Relaxed surfaces of Ti4Ni4Ge7 (I4/mmm)

Miller indices refer to the conventional cell with roughly a = 12.8 Å, c = 5.0 Å. A slab's termination, or an adsorbate's site, needn't be the most stable one. Unless it was free, the lattice is the bulk crystal's, which may come from another functional.

A (100) slab (56 Ge, 32 Ni and 32 Ti atoms), relaxed in PBEsol:
120
Lattice="10.0892 0 0 0 12.7942 0 0 0 27.4942" pbc="T T F"
Ge 0.015 5.091 7.255
Ge 0.015 7.703 7.255
Ge 2.421 3.846 7.387
Ge 2.421 8.948 7.387
Ti 0.162 2.414 7.59
Ti 0.162 10.38 7.59
Ge 1.356 0 7.701
Ge 8.816 0 7.661
Ge 2.536 6.397 8.372
Ge 7.451 6.397 8.47
Ni 8.773 4.469 9.142
Ni 8.773 8.325 9.142
Ti 2.445 1.885 9.214
Ti 7.68 1.904 9.209
Ti 2.445 10.909 9.214
Ti 7.68 10.89 9.209
Ni 3.75 4.479 9.287
Ni 3.75 8.315 9.287
Ni 6.304 4.518 9.41
Ni 1.203 4.596 9.415
Ni 1.203 8.198 9.415
Ni 6.304 8.276 9.41
Ge 5.072 2.52 9.543
Ge 5.072 10.275 9.543
Ti 5.035 0 10.02
Ti 10.08 0 10.03
Ge 10.079 2.65 10.031
Ge 5.014 6.397 9.993
Ge 10.079 10.144 10.031
Ge 9.944 6.397 10.061
Ge 2.552 0 10.909
Ge 7.529 0 10.887
Ge 2.541 3.846 11.182
Ge 7.604 3.849 11.17
Ge 2.541 8.948 11.182
Ge 7.604 8.945 11.17
Ti 2.475 6.397 11.304
Ti 7.556 6.397 11.346
Ni 3.834 1.964 11.795
Ni 6.287 1.966 11.802
Ni 3.834 10.83 11.795
Ni 6.287 10.828 11.802
Ni 1.297 1.933 11.874
Ni 8.81 1.922 11.865
Ni 1.297 10.861 11.874
Ni 8.81 10.872 11.865
Ti 0.021 4.729 12.03
Ti 5.049 4.704 11.957
Ti 0.021 8.065 12.03
Ti 5.049 8.09 11.957
Ge 5.056 0 12.546
Ge 0.01 0 12.561
Ge 7.541 1.247 13.747
Ge 2.584 1.25 13.747
Ge -0.001 2.843 13.747
Ge 5.053 2.873 13.747
Ti 2.518 3.979 13.747
Ti 7.565 3.971 13.747
Ge 1.272 6.397 13.747
Ge 3.784 6.397 13.747
Ge 6.295 6.397 13.747
Ge 8.822 6.397 13.747
Ti 2.518 8.815 13.747
Ti 7.565 8.823 13.747
Ge 5.053 9.921 13.747
Ge -0.001 9.951 13.747
Ge 2.584 11.544 13.747
Ge 7.541 11.548 13.747
Ge 0.01 0 14.933
Ge 5.056 0 14.948
Ti 0.021 4.729 15.464
Ti 5.049 4.704 15.537
Ti 0.021 8.065 15.464
Ti 5.049 8.09 15.537
Ni 1.297 1.933 15.621
Ni 8.81 1.922 15.629
Ni 1.297 10.861 15.621
Ni 8.81 10.872 15.629
Ni 3.834 1.964 15.699
Ni 6.287 1.966 15.692
Ni 3.834 10.83 15.699
Ni 6.287 10.828 15.692
Ti 7.556 6.397 16.148
Ti 2.475 6.397 16.19
Ge 2.541 3.846 16.312
Ge 7.604 3.849 16.325
Ge 2.541 8.948 16.312
Ge 7.604 8.945 16.325
Ge 2.552 0 16.585
Ge 7.529 0 16.607
Ge 9.944 6.397 17.433
Ti 5.035 0 17.474
Ti 10.08 0 17.465
Ge 10.079 2.65 17.464
Ge 5.014 6.397 17.501
Ge 10.079 10.144 17.464
Ge 5.072 2.52 17.951
Ge 5.072 10.275 17.951
Ni 6.304 4.518 18.084
Ni 1.203 4.596 18.079
Ni 1.203 8.198 18.079
Ni 6.304 8.276 18.084
Ni 3.75 4.479 18.207
Ni 3.75 8.315 18.207
Ti 2.445 1.885 18.281
Ti 7.68 1.904 18.285
Ti 2.445 10.909 18.281
Ti 7.68 10.89 18.285
Ni 8.773 4.469 18.353
Ni 8.773 8.325 18.353
Ge 7.451 6.397 19.024
Ge 2.536 6.397 19.122
Ge 1.356 0 19.793
Ge 8.816 0 19.833
Ti 0.162 2.414 19.904
Ti 0.162 10.38 19.904
Ge 2.421 3.846 20.107
Ge 2.421 8.948 20.107
Ge 0.015 5.091 20.24
Ge 0.015 7.703 20.24
